Relaxed structures: Im-3m Fe(100) on Fm-3m LaBi(100)

5 cells of Fe(100) on 2 of LaBi(100), with [012] along [001]; the film is strained by +3.9% and +3.9% in the plane and −4.2% along its normal. The learned potential PET-MAD placed the film on the substrate, for up to three pairs of terminations. DFT then relaxed up to 6 Å on each side of the interface, with the rest of the substrate held and the rest of the film rigid, and the same atoms of each slab alone.

The interface (Bi8Fe45La8), relaxed in r2SCAN+rVV10:
61
Lattice="4.6882 4.6882 0 -4.6882 4.6882 0 0 0 38.4" pbc="T T F"
Bi -0.005 0.016 7.675
Bi -0.005 4.704 7.675
La -2.348 2.364 7.809
La 2.34 2.364 7.809
La -0.002 0.012 10.964
Bi -2.351 2.354 11.021
Bi 2.337 2.354 11.021
La -0.002 4.701 10.964
La 2.335 2.39 14.305
Bi -4.659 4.693 14.279
Bi -0.032 4.707 14.278
La 2.35 7.011 14.302
La -4.305 4.593 17.559
La -0.379 4.809 17.552
Bi 2.186 2.729 17.727
Bi 2.504 6.675 17.698
Fe 0 2.349 19.857
Fe -2.687 3.402 19.977
Fe 3.538 4.142 19.971
Fe 1.198 5.233 19.955
Fe -1.962 5.97 19.981
Fe -0.809 4.231 21.204
Fe -3.84 5.146 21.206
Fe 0.021 7.029 21.166
Fe 1.834 3.225 21.261
Fe 2.888 6.148 21.265
Fe 0.02 2.344 22.626
Fe -2.794 3.312 22.596
Fe 3.742 4.194 22.595
Fe 0.987 5.178 22.595
Fe -1.854 6.064 22.595
Fe 0.022 7.031 23.95
Fe 1.893 3.271 23.969
Fe -0.909 4.224 23.968
Fe -3.737 5.151 23.967
Fe 2.837 6.104 23.969
Fe 0.021 2.343 25.327
Fe -2.792 3.281 25.327
Fe 3.772 4.218 25.327
Fe 0.959 5.156 25.327
Fe -1.854 6.094 25.327
Fe 1.897 3.281 26.694
Fe -0.916 4.218 26.694
Fe -3.729 5.156 26.694
Fe 2.834 6.094 26.694
Fe 0.021 7.031 26.694
Fe 0.021 2.343 28.061
Fe -2.792 3.281 28.061
Fe 3.772 4.218 28.061
Fe 0.959 5.156 28.061
Fe -1.854 6.094 28.061
Fe 1.897 3.281 29.427
Fe -0.916 4.218 29.427
Fe -3.729 5.156 29.427
Fe 2.834 6.094 29.427
Fe 0.021 7.031 29.427
Fe 0.021 2.343 30.794
Fe -2.792 3.281 30.794
Fe 3.772 4.218 30.794
Fe 0.959 5.156 30.794
Fe -1.854 6.094 30.794

The strained slab of Im-3m Fe(100) alone (Fe45), relaxed in r2SCAN+rVV10:
45
Lattice="4.6882 4.6882 0 -4.6882 4.6882 0 0 0 24" pbc="T T F"
Fe 0.06 2.342 6.609
Fe -2.753 3.28 6.609
Fe 3.81 4.217 6.609
Fe 0.997 5.155 6.609
Fe -1.816 6.093 6.609
Fe 1.936 3.281 7.877
Fe -0.877 4.219 7.877
Fe -3.69 5.157 7.877
Fe 2.873 6.094 7.877
Fe 0.06 7.032 7.877
Fe 0.06 2.343 9.266
Fe -2.753 3.28 9.266
Fe 3.811 4.218 9.266
Fe 0.998 5.156 9.266
Fe -1.815 6.093 9.266
Fe 1.935 3.281 10.64
Fe -0.878 4.218 10.64
Fe -3.69 5.156 10.64
Fe 2.873 6.093 10.64
Fe 0.06 7.031 10.64
Fe 0.06 2.343 12
Fe -2.753 3.281 12
Fe 3.811 4.218 12
Fe 0.998 5.156 12
Fe -1.815 6.093 12
Fe 1.935 3.281 13.367
Fe -0.878 4.218 13.367
Fe -3.69 5.156 13.367
Fe 2.873 6.093 13.367
Fe 0.06 7.031 13.367
Fe 0.06 2.343 14.734
Fe -2.753 3.281 14.734
Fe 3.811 4.218 14.734
Fe 0.998 5.156 14.734
Fe -1.815 6.093 14.734
Fe 1.935 3.281 16.101
Fe -0.878 4.218 16.101
Fe -3.69 5.156 16.101
Fe 2.873 6.093 16.101
Fe 0.06 7.031 16.101
Fe 0.06 2.343 17.468
Fe -2.753 3.281 17.468
Fe 3.811 4.218 17.468
Fe 0.998 5.156 17.468
Fe -1.815 6.093 17.468
